Relaxed structures: amorphous SiO2/HfO2 with an oxide layer of 50% Al and 50% Tb

Each slab has the added oxide between SiO2 below and HfO2 above. Learned potentials melted, quenched and relaxed it. DFT then relaxed only its middle, for up to 12 steps.

A slab (Al4Hf24O108Si24Tb4), relaxed in r2SCAN:
164
Lattice="10.5 0 0 0 10.5 0 0 0 29" pbc="T T F"
O 2.17 0.05 5.306
O 4.675 0.869 5.332
O 9.89 1.242 5.266
O 7.197 1.579 5.508
O 4.207 8.718 5.668
O 5.341 3.475 5.787
Si 3.661 10.243 5.936
Si 0.76 0.581 5.959
O 4.379 6.017 6.045
Si 5.706 1.906 6.051
O 2.787 3.875 6.148
Si 8.631 1.666 6.259
Si 4.265 4.461 6.5
Si 4.683 7.5 6.658
O 0.191 9.733 6.665
O 8.65 3.185 6.848
O 0.354 4.46 6.816
O 1.183 1.843 6.884
O 6.298 7.531 6.92
Si 1.56 3.396 7.095
O 8.454 5.859 7.223
O 8.646 0.603 7.501
Si 9.352 4.511 7.452
O 3.704 10.429 7.561
O 5.608 1.663 7.668
Si 7.62 7.162 7.807
O 8.622 8.437 7.804
Si 9.533 9.768 7.808
O 3.813 7.754 8.014
O 4.452 4.374 8.125
Si 4.726 0.668 8.591
O 2.054 3.38 8.641
O 9.582 4.357 9.048
Si 3.612 3.379 9.155
O 10.056 9.9 9.331
O 3.865 1.792 9.397
O 7.717 6.558 9.375
Si 3.588 7.648 9.594
O 5.55 10.283 9.614
Si 9.041 5.722 9.917
O 10.315 6.766 9.979
O 2.429 6.58 10.074
O 2.932 9.128 10.069
O 4.974 7.488 10.329
O 4.135 3.963 10.568
O 8.757 1.1 10.949
Si 9.824 10.343 10.871
Si 1.104 6.815 10.964
O 0.897 0.212 11.308
O 6.533 2.566 11.387
Si 2.077 9.597 11.382
O 8.769 5.318 11.48
Tb 5.205 9.284 11.456
Si 5.045 3.248 11.708
O 1.298 8.207 11.838
O 9.29 9.259 11.917
Si 7.556 1.45 11.976
O 0.77 5.781 12.18
O 3.243 10.023 12.405
O 4.175 2.209 12.518
O 5.476 4.587 12.547
O 6.709 0.215 12.644
Si 9.788 5.406 12.748
O 4.516 7.383 12.914
Si 5.076 5.896 13.313
O 8.307 1.854 13.412
O 9.952 3.937 13.39
O 9.298 6.422 13.937
Tb 9.882 8.601 13.87
Tb 3.652 0.94 14.091
O 6.36 6.442 14.144
Si 9.098 2.941 14.292
O 5.205 9.821 14.472
Al 6.914 10.449 14.485
O 3.982 5.604 14.553
O 8.133 9.271 14.748
Hf 4.834 7.949 14.896
O 1.891 10.376 14.999
O 7.946 3.72 15.14
O 4.673 2.745 15.206
O 10.161 2.224 15.292
Al 6.446 2.903 15.78
Tb 7.707 6.073 15.756
O 6.641 1.125 15.862
O 3.181 8.174 15.894
Hf 3.791 4.323 16.015
O 0.573 8.261 16.007
Si 1.93 9.185 16.044
O 1.826 3.748 16.081
O 6.151 7.665 16.341
O 5.948 4.551 16.352
Si 0.617 2.745 16.484
O 1.279 1.596 17.353
O 10.113 3.465 17.631
O 9.311 6.563 17.693
O 1.949 9.587 17.683
O 7.147 2.757 17.786
O 4.076 5.527 17.754
O 4.521 2.667 17.911
O 7.227 9.747 17.927
O 4.707 9.758 17.938
Hf 6.069 0.91 18.087
O 1.394 5.988 18.132
Hf 0.444 7.8 18.08
O 10.028 9.723 18.153
O 6.771 6.175 18.258
Hf 6.028 8.132 18.258
Hf 5.882 4.375 18.417
Al 0.778 0.45 18.531
Al 0.613 4.535 18.627
Hf 8.63 2.749 19.357
O 2.087 4.04 19.448
Hf 3.084 6.022 19.408
Hf 3.324 9.518 19.386
Hf 3.321 2.446 19.514
Hf 8.412 6.26 19.499
O 2.118 7.886 19.495
Hf 8.563 9.76 19.475
O 2.188 0.738 19.632
O 7.479 1.057 19.604
O 10.033 1.107 19.787
O 7.444 4.332 19.779
O 4.622 7.787 19.772
O 7.413 8.055 19.774
O 4.786 0.929 19.881
O 9.925 4.534 19.906
O 9.916 7.83 19.912
O 4.583 4.384 19.985
O 8.803 2.649 21.556
O 3.552 2.655 21.56
O 3.545 6.165 21.564
O 8.796 6.159 21.557
O 3.543 9.662 21.561
O 8.793 9.66 21.555
O 0.83 2.657 21.748
O 6.079 2.657 21.748
O 0.823 6.159 21.756
O 6.071 6.16 21.758
O 0.821 9.66 21.755
O 6.071 9.658 21.757
Hf 4.958 0.909 22.044
Hf 10.208 0.909 22.041
Hf 4.963 4.406 22.045
Hf 10.214 4.404 22.039
Hf 4.956 7.91 22.049
Hf 10.208 7.91 22.041
Hf 2.296 2.657 23.143
Hf 7.547 2.654 23.14
Hf 2.294 6.159 23.146
Hf 7.546 6.157 23.142
Hf 2.292 9.66 23.145
Hf 7.544 9.658 23.142
O 3.587 0.909 23.518
O 8.837 0.904 23.514
O 3.59 4.408 23.514
O 8.841 4.403 23.508
O 3.585 7.914 23.521
O 8.837 7.909 23.512
O 1.144 0.912 23.57
O 6.396 0.91 23.569
O 1.15 4.406 23.569
O 6.402 4.405 23.569
O 1.144 7.909 23.569
O 6.397 7.908 23.572

A slab (Al4Hf24O108Si24Tb4), relaxed in r2SCAN:
164
Lattice="10.5 0 0 0 10.5 0 0 0 29" pbc="T T F"
O 2.688 8.373 5.236
O 8.114 7.74 5.333
O 5.634 8.903 5.275
O 8.917 5.226 5.568
O 0.233 7.231 5.557
O 9.83 2.774 5.78
O 2.514 5.866 5.905
Si 4.132 8.754 5.937
O 7.098 3.295 5.984
Si 9.237 6.753 5.995
O 1.936 1.716 6.056
Si 1.753 7.309 6.083
Si 7.04 8.724 6.079
O 4.581 2.198 6.245
O 4.945 4.82 6.226
Si 8.638 3.799 6.281
O 7.721 10.191 6.298
O 3.812 10.216 6.545
Si 0.407 1.832 6.607
Si 5.612 3.394 6.649
O 10.269 0.332 6.652
Si 3.354 1.25 6.757
Si 3.883 5.871 6.801
O 4.424 7.41 6.825
Si 8.854 0.055 7.411
O 9.16 6.843 7.618
O 6.888 8.104 7.601
O 1.863 7.658 7.702
O 8.757 3.938 7.908
O 0.353 2.418 8.146
O 3.043 1.366 8.325
O 8.46 1.379 8.261
O 5.71 3.415 8.253
O 3.432 5.638 8.355
Si 8.254 7.881 8.473
O 9.001 9.326 8.456
Si 9.342 2.672 8.739
Si 2.546 6.866 8.98
O 3.426 8.053 9.541
Si 3.561 1.185 9.845
Si 5.543 3.568 9.891
O 8.014 7.206 9.886
O 1.375 6.393 9.957
O 4.578 10.378 9.986
O 4.34 2.547 10.296
O 9.64 2.854 10.293
Si 4.332 8.868 10.536
O 5.289 5.086 10.551
O 6.888 3.08 10.677
O 2.267 0.931 10.777
O 5.53 7.818 10.876
Si 0.836 6.196 11.477
Si 8.34 7.282 11.471
Si 5.604 6.347 11.559
Si 10.268 3.333 11.72
O 0.736 4.592 11.655
O 9.817 6.705 11.719
O 3.492 8.981 11.904
O 8.185 8.756 11.998
O 0.152 10.237 12.04
Si 1.357 0.781 12.126
Si 7.562 2.676 12.107
O 7.161 6.257 12.135
O 7.932 1.117 12.205
O 0.663 2.211 12.448
O 8.864 3.607 12.503
O 1.874 6.871 12.459
Al 8.973 10.194 12.535
O 4.706 6.269 12.968
Si 3.724 9.892 13.207
O 2.45 0.417 13.32
O 6.573 2.959 13.392
O 5.163 10.496 13.354
Al 3.127 7.027 13.608
O 8.673 10.237 14.259
Tb 6.292 4.905 14.361
O 3.456 8.731 14.378
Tb 6.757 0.893 14.499
O 2.455 6.19 14.994
O 10.367 7.163 15.606
O 7.844 5.346 15.738
O 4.621 0.968 15.967
O 5.419 3.898 16.009
Si 1.398 6.786 16.042
Tb 9.364 9.864 16.221
Hf 3.219 9.999 16.173
Al 8.834 6.655 16.323
O 1.769 0.644 16.518
O 7.736 0.821 16.508
O 7.969 8.17 16.514
O 2.079 8.194 16.602
Al 4.724 2.511 16.8
O 1.199 5.887 17.398
Tb 7.113 4.448 17.85
O 3.438 2.825 18.048
O 5.926 2.423 18.093
O 8.812 6.266 18.089
O 6.124 6.459 18.196
O 3.484 9.754 18.173
O 6.16 9.754 18.318
O 8.552 2.734 18.364
O 0.896 2.794 18.352
O 8.744 9.796 18.404
Hf 7.376 0.988 18.549
Hf 7.279 8.088 18.542
O 0.928 9.734 18.505
Hf 1.9 1.051 18.615
Hf 2.1 4.473 18.619
O 3.322 6.261 18.592
Hf 2.134 8.002 18.703
Hf 9.867 2.826 19.834
O 5.789 4.436 19.785
Hf 4.871 6.244 19.842
Hf 4.727 2.719 19.874
O 0.575 4.7 19.885
Hf 9.697 6.175 19.907
O 0.545 7.72 19.859
Hf 9.993 9.749 19.938
Hf 4.782 9.792 19.871
O 0.521 1.058 20.11
O 5.833 8.038 20.139
O 3.278 1.037 20.192
O 5.861 1.022 20.155
O 8.559 0.983 20.319
O 3.252 4.315 20.304
O 8.511 7.972 20.274
O 3.284 8.218 20.325
O 8.558 4.519 20.353
O 4.43 2.764 21.983
O 9.681 2.757 21.985
O 4.436 6.257 21.983
O 9.685 6.259 21.982
O 4.435 9.755 21.986
O 9.684 9.756 21.985
O 1.905 2.757 22.18
O 7.155 2.758 22.179
O 1.911 6.26 22.174
O 7.16 6.259 22.182
O 1.908 9.758 22.18
O 7.158 9.757 22.177
Hf 3.021 1.008 22.469
Hf 8.272 1.008 22.469
Hf 3.023 4.509 22.467
Hf 8.272 4.508 22.468
Hf 3.027 8.009 22.469
Hf 8.276 8.008 22.47
Hf 0.435 2.757 23.569
Hf 5.684 2.758 23.566
Hf 0.442 6.258 23.564
Hf 5.689 6.258 23.569
Hf 0.439 9.756 23.568
Hf 5.692 9.756 23.567
O 4.395 1.014 23.938
O 9.644 1.009 23.942
O 4.392 4.511 23.943
O 9.645 4.511 23.939
O 4.4 8.007 23.943
O 9.651 8.009 23.942
O 1.585 1.007 23.996
O 6.835 1.006 23.992
O 1.585 4.508 23.99
O 6.834 4.507 23.993
O 1.591 8.006 23.992
O 6.841 8.009 23.994

A slab (Al4Hf24O108Si24Tb4), relaxed in r2SCAN:
164
Lattice="10.5 0 0 0 10.5 0 0 0 29" pbc="T T F"
O 8.064 9.692 5.197
O 6.904 7.275 5.438
O 8.141 2.042 5.638
O 1.685 6.778 5.708
O 9.667 7.594 5.713
O 1.143 9.414 5.702
O 4.306 6.373 5.835
Si 8.178 8.204 5.902
O 1.596 1.596 6.016
O 2.412 4.269 6.076
Si 8.206 0.493 6.192
Si 0.683 7.931 6.236
O 10.346 3.455 6.391
Si 2.838 5.842 6.362
Si 5.647 7.048 6.491
Si 0.858 0.258 6.584
Si 1.409 3.101 6.649
O 9.749 0.4 6.706
Si 8.802 3.103 6.715
O 8.108 4.556 6.89
O 5.395 8.51 7.22
O 6.993 0.261 7.287
O 7.948 8.412 7.523
O 6.148 6.028 7.639
O 0.767 7.976 7.866
O 2.857 6.079 7.956
Si 6.639 9.309 7.955
O 8.52 2.298 8.111
O 1.36 10.481 8.107
O 1.627 2.932 8.236
Si 7.375 5.182 8.207
Si 0.899 9.18 8.957
O 6.852 3.969 9.141
Si 7.515 2.53 9.325
O 8.177 6.081 9.318
Si 2.636 5.584 9.471
O 6.223 9.459 9.497
O 6.314 1.54 9.627
Si 1.656 3.542 9.706
O 1.057 5.09 9.651
O 2.335 8.915 9.843
O 3.207 4.086 9.857
O 10.316 9.262 10.143
O 8.624 2.673 10.483
Si 6.302 0.216 10.567
O 3.137 6.591 10.586
O 1.004 2.629 10.834
Si 8.051 6.327 10.921
Si 2.776 8.05 11.148
O 7.777 0.12 11.21
O 9.253 7.299 11.348
O 6.558 6.858 11.36
Si 10.312 8.489 11.599
O 5.132 0.297 11.665
O 8.293 4.979 11.81
Si 8.307 3.376 11.853
O 1.361 8.081 12.03
O 4.183 8.247 12.085
Si 0.655 2.541 12.414
O 6.953 2.779 12.477
Si 5.71 7.623 12.515
Al 8.049 9.943 12.733
O 9.567 2.976 12.799
O 9.708 9.353 12.847
O 6.574 8.944 12.936
O 0.911 1.109 12.964
O 1.27 3.815 13.206
Hf 4.833 10.338 13.64
Si 6.902 2.121 13.947
O 3.684 5.216 13.884
O 5.599 6.841 13.93
O 7.78 0.659 14.043
O 9.387 6.679 14.141
O 5.442 1.625 14.336
O 3.063 10.071 14.26
Al 2.502 4.108 14.407
Tb 9.907 4.62 14.488
Tb 0.992 10.252 14.592
O 7.622 3.202 14.903
Si 4.588 6.018 14.919
O 3.011 2.636 15.094
O 5.725 9.569 15.347
O 1.433 5.145 15.431
Si 9.776 7.486 15.444
O 0.868 8.019 15.505
O 3.635 7.092 15.828
O 8.96 8.876 15.806
Hf 7.503 10.195 16.034
O 5.25 5.092 16.055
Al 1.923 6.683 16.102
O 0.892 1.135 16.319
O 9.596 3.872 16.526
Al 8.11 2.966 16.557
O 8.532 1.272 16.744
O 9.729 6.508 16.724
Hf 2.789 1.826 16.791
Tb 4.711 8.711 17.276
O 3.325 10.456 17.477
O 6.93 3.367 17.795
O 6.57 9.893 17.752
O 3.983 3.119 17.895
O 1.577 6.479 17.86
O 1.425 2.995 17.992
Hf 5.328 4.675 18.027
O 5.998 6.661 18.106
Hf 10.389 1.458 18.238
Hf 10.438 4.866 18.161
Tb 10.303 8.103 18.372
O 0.688 10.085 18.352
O 9.475 3.283 19
O 9.179 6.014 19.138
O 3.47 8.347 19.142
O 8.466 8.519 19.268
O 8.694 0.97 19.356
O 3.8 5.064 19.474
Hf 2.389 10.167 19.496
Hf 2.667 3.141 19.636
Hf 7.339 6.779 19.595
Hf 7.645 2.857 19.687
Hf 2.547 6.638 19.699
Hf 7.245 10.101 19.654
O 3.431 1.328 19.782
O 0.962 1.446 20.05
O 6.543 4.743 19.962
O 1.177 4.878 19.978
O 6.299 1.398 20.124
O 1.103 8.186 20.131
O 6.156 8.394 20.188
O 2.23 3.105 21.738
O 7.486 3.102 21.746
O 2.235 6.601 21.738
O 7.485 6.595 21.743
O 2.23 10.098 21.737
O 7.479 10.104 21.745
O 4.955 3.101 21.931
O 10.206 3.105 21.942
O 4.958 6.601 21.939
O 10.207 6.605 21.935
O 4.954 10.104 21.94
O 10.2 10.101 21.929
Hf 0.816 1.351 22.218
Hf 6.07 1.353 22.229
Hf 0.821 4.855 22.223
Hf 6.072 4.85 22.226
Hf 0.82 8.355 22.22
Hf 6.068 8.352 22.226
Hf 3.482 3.101 23.322
Hf 8.734 3.102 23.333
Hf 3.482 6.6 23.326
Hf 8.736 6.601 23.328
Hf 3.479 10.101 23.324
Hf 8.734 10.101 23.326
O 9.878 1.347 23.746
O 2.183 1.351 23.69
O 7.436 1.355 23.705
O 4.627 4.847 23.745
O 2.185 4.856 23.7
O 7.437 4.851 23.704
O 2.187 8.353 23.695
O 7.439 8.351 23.696
O 9.881 8.354 23.747
O 4.625 1.356 23.75
O 9.88 4.856 23.751
O 4.628 8.351 23.75

A slab (Al4Hf24O108Si24Tb4), relaxed in r2SCAN:
164
Lattice="10.5 0 0 0 10.5 0 0 0 29" pbc="T T F"
O 3.106 8.949 5.489
O 0.48 10.253 5.518
O 5.95 8.423 5.64
O 4.925 0.256 5.97
O 8.492 9.428 6.077
O 8.967 1.576 6.218
Si 4.584 9.181 6.167
Si 1.683 9.349 6.212
O 7.892 6.78 6.315
Si 9.61 0.079 6.397
Si 7.364 8.308 6.484
O 0.907 7.991 6.606
O 6.48 2.259 6.733
O 8.209 4.13 6.909
O 10.202 5.732 7.028
Si 8.014 2.541 7.141
Si 5.309 1.259 7.174
Si 8.597 5.654 7.259
O 3.987 2.076 7.542
O 2.145 10.183 7.524
Si 0.682 6.831 7.684
O 4.511 8.769 7.761
O 10.131 0.107 7.954
O 2.105 6.207 8.056
O 7.072 8.589 8.068
O 5.833 0.377 8.437
Si 1.116 0.447 8.517
O 1.533 2.036 8.502
O 8.243 2.182 8.713
Si 3.064 2.583 8.74
Si 5.747 9.278 8.707
O 3.358 4.165 8.808
O 8.265 6.064 8.809
O 0.012 7.313 9.089
Si 2.675 5.5 9.375
O 1.077 10.262 9.949
Si 9.045 7.101 9.993
O 3.513 1.779 10.069
O 3.624 6.544 10.172
Si 8.683 2.156 10.257
O 5.656 8.979 10.284
O 9.18 8.755 10.375
O 1.621 4.97 10.511
O 9.236 0.733 10.742
O 9.655 3.335 10.67
Si 10.187 9.932 10.763
O 7.485 7.097 10.903
O 9.863 6.338 11.347
O 7.415 2.394 11.391
Si 6.376 8.09 11.455
Si 3.409 1.794 11.657
Si 3.587 7.066 11.691
Si 1.843 4.49 12.018
O 2.658 8.322 12.017
O 4.867 2.181 12.176
O 2.526 3.05 12.151
O 5.101 7.293 12.181
O 0.429 9.781 12.199
O 2.871 0.442 12.305
Si 6.357 2.378 12.617
Tb 8.976 3.951 12.591
O 2.978 5.697 12.581
O 6.801 9.105 12.694
Si 1.95 9.656 12.713
Si 9.958 6.847 12.875
O 0.644 4.375 13.061
O 9.18 8.217 13.115
O 6.656 3.9 13.265
O 8.918 5.844 13.698
O 6.605 1.374 13.84
Si 7.978 8.968 13.816
O 0.736 6.963 13.872
O 1.861 9.556 14.298
O 9.231 2.558 14.409
Al 3.335 5.706 14.377
O 5.083 5.676 14.522
O 8.646 10.242 14.481
Si 6.06 4.407 14.744
Al 8.088 1.306 14.853
O 7.401 7.968 15.022
O 3.133 7.259 15.112
Tb 0.772 3.386 15.185
Al 1.536 8.087 15.182
O 2.689 4.44 15.303
O 5.292 3.135 15.371
Hf 9.105 6.673 15.542
Tb 5.181 8.06 15.518
O 4.385 10.303 15.554
Al 5.335 1.356 15.67
O 7.24 5.013 15.713
O 10.183 5.028 16.007
O 10.38 8.202 15.961
O 6.978 0.977 16.246
O 2.01 8.755 17.028
O 4.668 1.441 17.391
O 1.331 3.414 17.378
O 5.352 6.544 17.36
Hf 0.062 9.766 17.381
O 1.643 0.723 17.491
Tb 3.418 4.804 17.503
O 5.47 9.16 17.527
Hf 3.462 10.212 17.537
O 9.167 0.903 17.55
O 8.735 6.389 17.569
O 8.61 8.974 17.569
O 1.624 6.075 17.741
Hf 6.983 5.144 17.751
Hf 7.189 10.274 17.885
O 8.475 3.818 18.148
Hf 10.434 4.872 18.063
O 5.569 3.909 18.215
Hf 1.65 2.141 19.039
O 0.145 8.68 19.039
Hf 8.977 2.137 19.142
Hf 1.897 7.508 19.067
Hf 5.268 7.674 19.111
O 3.519 8.772 19.08
Hf 4.938 2.304 19.168
O 3.264 3.397 19.196
Hf 8.745 7.673 19.182
O 6.994 1.215 19.392
O 3.44 0.855 19.528
O 0.06 3.409 19.497
O 7.011 6.221 19.534
O 3.593 6.271 19.536
O 7.019 8.816 19.497
O 10.379 6.222 19.627
O 0.049 0.879 19.657
O 1.744 2.093 21.234
O 5.245 2.092 21.238
O 8.746 2.093 21.238
O 1.747 7.345 21.244
O 5.246 7.34 21.241
O 8.749 7.345 21.24
O 1.749 4.817 21.433
O 5.248 4.814 21.434
O 8.749 4.817 21.438
O 1.749 10.065 21.436
O 5.249 10.064 21.432
O 8.747 10.065 21.434
Hf 3.499 0.678 21.718
Hf 6.999 0.68 21.721
Hf 10.497 0.68 21.719
Hf 3.499 5.931 21.723
Hf 6.998 5.929 21.723
Hf 10.498 5.932 21.725
Hf 1.748 3.342 22.82
Hf 5.247 3.342 22.824
Hf 8.748 3.342 22.824
Hf 1.747 8.594 22.828
Hf 5.248 8.593 22.825
Hf 8.747 8.593 22.825
O 3.497 2.046 23.189
O 6.999 2.046 23.195
O 10.498 2.047 23.191
O 0.001 4.487 23.248
O 3.498 4.488 23.248
O 6.997 4.487 23.25
O 3.499 7.297 23.197
O 6.998 7.297 23.194
O 10.497 7.298 23.199
O 3.499 9.739 23.249
O 6.996 9.738 23.249
O 10.497 9.741 23.248

A slab (Al4Hf24O108Si24Tb4), relaxed in r2SCAN:
164
Lattice="10.5 0 0 0 10.5 0 0 0 29" pbc="T T F"
O 5.563 3.87 5.34
O 8.309 4.967 5.354
O 2.836 3.386 5.574
O 0.028 6.51 5.613
O 0.514 9.245 5.729
O 0.252 3.848 5.837
O 1.137 1.319 6.031
Si 7.028 4.199 6.041
Si 9.777 5.136 6.075
O 6.629 0.207 6.234
O 7.637 2.713 6.25
Si 4.324 3.213 6.216
O 9.182 0.542 6.253
O 4.456 1.588 6.344
Si 1.472 2.885 6.31
Si 0.607 7.782 6.443
O 4.326 9.26 6.393
Si 0.201 0.11 6.564
Si 7.81 1.194 6.749
Si 5.103 0.162 6.786
O 2.194 7.564 6.761
O 6.644 5.121 7.336
Si 3.623 8.075 7.332
O 4.559 6.758 7.546
O 4.365 4.037 7.638
O 9.522 5.233 7.663
O 10.154 7.907 7.767
O 1.792 2.909 7.902
Si 5.218 5.362 8.105
O 0.399 10.289 8.186
O 5.194 0.178 8.393
O 7.838 1.337 8.351
O 3.38 8.829 8.758
Si 10.381 8.952 8.999
Si 9.355 4.952 9.196
Si 0.951 3.033 9.32
O 10.157 2.035 9.396
O 8.252 3.794 9.414
Si 4.191 10.029 9.496
Si 8.528 2.188 9.572
O 0.339 4.498 9.643
O 5.191 5.417 9.712
O 8.993 9.009 9.82
O 8.874 6.291 9.903
O 3.188 0.643 10.039
O 0.92 8.344 10.058
O 2.744 6.486 10.255
O 6.829 7.827 10.356
O 1.969 2.802 10.538
Si 8.421 7.678 10.538
Si 4.094 5.877 10.811
O 4.955 9.522 10.838
O 7.941 1.876 11.035
Si 2.675 1.553 11.249
Si 1.648 7.379 11.157
Si 5.823 8.355 11.485
O 4.916 6.959 11.773
O 3.877 4.705 11.862
O 0.657 6.312 11.854
O 8.667 7.428 12.134
O 1.609 0.746 12.154
O 3.85 2.125 12.228
O 2.425 8.256 12.222
O 8.795 10.45 12.432
Si 8.266 1.444 12.603
Al 9.832 6.293 12.923
Si 4.029 3.554 12.968
O 6.348 8.512 12.988
Tb 6.551 5.814 13.238
O 9.364 2.398 13.33
O 8.673 5.056 13.436
O 6.955 1.497 13.589
O 5.535 3.793 13.557
Si 1.685 0.317 13.697
Tb 3.842 8.118 13.867
Tb 8.63 9.012 13.863
O 2.876 3.793 14.069
O 3.112 10.247 14.174
O 0.416 9.972 14.266
O 10.008 7.153 14.433
Al 9.195 3.678 14.478
O 1.543 1.654 14.693
Al 6.351 2.656 14.745
O 5.341 6.469 14.736
O 0.393 4.173 15.043
Si 1.756 3.227 15.091
O 2.548 6.935 15.12
O 7.719 3.528 15.557
O 5.029 2.319 15.848
O 8.562 9.901 15.833
Hf 0.855 6.78 15.89
O 4.569 8.795 15.872
Hf 0.114 0.2 16.174
Tb 4.005 0.322 16.207
O 10.279 2.105 16.542
O 2.332 3.272 16.626
Hf 5.055 7.049 16.677
O 0.493 8.469 16.852
O 5.632 4.967 17.147
O 6.833 7.657 17.141
O 1.926 0.146 17.232
O 1.375 5.489 17.396
O 9.289 5.123 17.47
O 5.989 10.461 17.49
Hf 4.288 3.52 17.604
Hf 7.689 9.355 17.568
Hf 0.328 3.655 17.758
Hf 7.435 4.134 17.788
O 9.619 10.313 17.95
O 3.659 7.07 18.141
O 3.868 1.645 18.284
O 6.074 2.778 18.533
O 8.816 2.788 18.546
Al 0.04 8.739 18.566
O 8.883 8.025 18.731
O 0.853 2.111 19.112
Hf 2.327 6.079 19.119
Hf 2.315 0.66 19.152
Hf 5.672 0.885 19.195
O 3.566 4.43 19.26
Hf 9.402 6.153 19.282
Hf 9.505 1.185 19.355
O 0.717 7.329 19.387
O 7.594 0.022 19.551
O 7.695 5.057 19.581
O 0.453 4.736 19.662
O 0.66 10.001 19.732
O 4.061 10.168 19.734
O 2.327 0.791 21.338
O 5.832 0.789 21.337
O 9.331 0.793 21.338
O 2.336 6.041 21.351
O 5.835 6.04 21.351
O 9.338 6.046 21.357
O 2.331 3.515 21.543
O 5.834 3.514 21.54
O 9.334 3.518 21.546
O 2.336 8.762 21.535
O 5.834 8.759 21.536
O 9.335 8.764 21.544
Hf 0.584 4.632 21.839
Hf 4.084 4.63 21.831
Hf 7.583 4.632 21.837
Hf 0.586 9.88 21.82
Hf 4.085 9.878 21.818
Hf 7.583 9.877 21.822
Hf 2.33 2.039 22.926
Hf 5.832 2.039 22.925
Hf 9.331 2.04 22.927
Hf 2.337 7.295 22.933
Hf 5.835 7.293 22.934
Hf 9.337 7.296 22.94
O 0.579 0.745 23.295
O 4.082 0.747 23.289
O 7.58 0.745 23.294
O 0.592 5.999 23.315
O 4.087 5.998 23.306
O 7.585 5.998 23.312
O 0.582 3.186 23.36
O 4.082 3.187 23.355
O 7.58 3.187 23.359
O 0.589 8.443 23.353
O 4.085 8.443 23.354
O 7.583 8.441 23.355

A slab (Al4Hf24O108Si24Tb4), relaxed in r2SCAN:
164
Lattice="10.5 0 0 0 10.5 0 0 0 29" pbc="T T F"
O 8.124 0.929 5.262
O 7.974 6.078 5.405
O 0.269 1.223 5.534
O 9.106 3.44 5.462
O 7.489 8.835 5.479
O 5.513 0.102 5.575
Si 9.298 1.867 5.9
Si 7.098 10.354 5.923
O 2.879 0.58 6.074
O 4.642 2.486 6.166
Si 8.251 4.642 6.184
O 5.643 7.14 6.199
Si 7.268 7.373 6.159
O 1.047 9.253 6.338
O 6.774 4.021 6.384
O 4.247 4.987 6.421
Si 1.318 0.357 6.454
Si 4.408 0.924 6.458
O 2.831 7.26 6.518
Si 4.265 6.544 6.841
Si 5.257 3.793 6.853
Si 1.547 7.996 7.245
O 7.22 0.104 7.535
O 9.171 1.807 7.52
O 0.276 7.023 7.527
O 9.016 5.047 7.573
O 8.074 7.434 7.592
O 4.71 0.629 8.048
O 1.049 0.831 7.991
Si 9.333 6.546 8.147
O 5.75 8.758 8.352
O 5.366 3.629 8.465
O 4.401 6.579 8.463
Si 6.03 10.327 8.589
Si 10.263 1.562 8.672
O 2.059 8.61 8.652
O 2.837 3.448 9.025
O 0.191 2.948 9.436
Si 5.198 7.643 9.395
Si 4.34 3.774 9.712
O 9.435 6.355 9.712
O 9.767 0.476 9.771
O 6.407 0.141 10.12
Si 1.64 3.306 10.146
Si 2.52 8.544 10.166
O 6.307 7.031 10.318
O 4.112 8.448 10.346
O 4.328 5.027 10.711
O 4.744 2.558 10.761
O 1.976 9.938 10.776
O 1.869 7.27 10.875
O 1.282 4.657 11.004
O 7.002 3.906 11.124
Tb 9.031 4.73 11.062
O 1.947 2.087 11.188
O 9.596 8.661 11.2
Si 9.648 10.264 11.196
Si 6.737 0.051 11.681
Si 1.816 0.619 11.832
Si 5.887 2.978 11.834
O 8.323 0.355 11.882
Si 1.505 6.065 11.85
Tb 5.797 5.962 12.059
O 0.207 0.449 12.306
O 8.026 6.452 12.271
Si 9.256 7.489 12.322
O 6.233 1.435 12.418
O 10.471 6.377 12.357
O 9.563 3.162 12.539
O 6.289 9.276 12.503
O 2.656 0.321 13.124
O 2.446 5.98 13.12
O 5.698 3.685 13.285
O 9.204 8.386 13.674
Hf 9.531 1.812 13.796
O 4.831 7.272 13.825
Al 5.7 8.77 14.079
O 8.194 0.276 14.509
Al 3.363 6.536 14.486
Al 3.476 0.478 14.589
Tb 6.327 1.828 14.637
O 3.961 2.184 14.57
Si 8.442 9.188 14.85
O 5.019 10.246 14.776
O 8.284 2.825 15.138
O 0.373 2.258 15.205
O 7.017 8.53 15.24
O 3.725 4.992 15.264
Si 4.003 3.475 15.537
O 2.623 7.696 15.648
O 2.412 0.167 16.006
O 9.513 9.112 16.086
Al 1.525 1.633 16.293
O 5.454 3.208 16.324
O 2.771 2.936 16.563
Tb 9.426 3.515 16.827
Hf 2.749 8.746 17.218
O 4.514 7.557 17.625
O 7.747 5.04 17.71
O 0.655 2.018 17.842
O 0.746 4.845 17.887
O 7.745 7.743 17.919
O 4.34 10.089 17.851
O 7.587 10.279 17.89
Hf 9.31 9.094 17.985
O 0.88 9.643 18.043
Hf 6.225 3.787 18.118
O 4.21 4.657 18.172
Hf 6.031 8.768 18.177
O 8.045 2.563 18.26
Hf 2.358 3.747 18.348
O 2.334 7.326 18.828
O 5.737 2.115 19.21
O 9.758 7.526 19.25
Hf 7.851 6.252 19.341
Hf 4.202 6.356 19.285
Hf 0.965 0.648 19.355
Hf 7.568 1.043 19.395
O 2.656 2.068 19.397
Hf 0.692 6.177 19.437
Hf 4.239 0.767 19.452
O 9.485 0.051 19.73
O 5.96 7.431 19.676
O 6.154 4.928 19.844
O 6.001 10.133 19.907
O 2.464 5.017 19.969
O 9.478 5.048 19.962
O 2.585 10.1 19.965
O 0.77 0.891 21.549
O 4.27 0.898 21.546
O 7.77 0.898 21.548
O 0.774 6.141 21.553
O 4.271 6.149 21.551
O 7.769 6.15 21.553
O 0.772 3.615 21.744
O 4.271 3.623 21.747
O 7.774 3.624 21.741
O 0.77 8.865 21.734
O 4.271 8.872 21.748
O 7.77 8.872 21.747
Hf 2.521 4.737 22.036
Hf 6.022 4.741 22.032
Hf 9.524 4.739 22.035
Hf 2.519 9.985 22.027
Hf 6.02 9.989 22.033
Hf 9.521 9.987 22.029
Hf 0.77 2.147 23.134
Hf 4.269 2.15 23.132
Hf 7.771 2.154 23.13
Hf 0.771 7.402 23.133
Hf 4.27 7.4 23.137
Hf 7.77 7.404 23.138
O 2.519 0.855 23.5
O 6.018 0.86 23.503
O 9.519 0.857 23.501
O 2.523 6.108 23.507
O 6.019 6.11 23.506
O 9.521 6.11 23.506
O 2.518 3.297 23.564
O 6.023 3.301 23.556
O 9.521 3.3 23.561
O 2.515 8.55 23.559
O 6.021 8.552 23.565
O 9.524 8.552 23.557
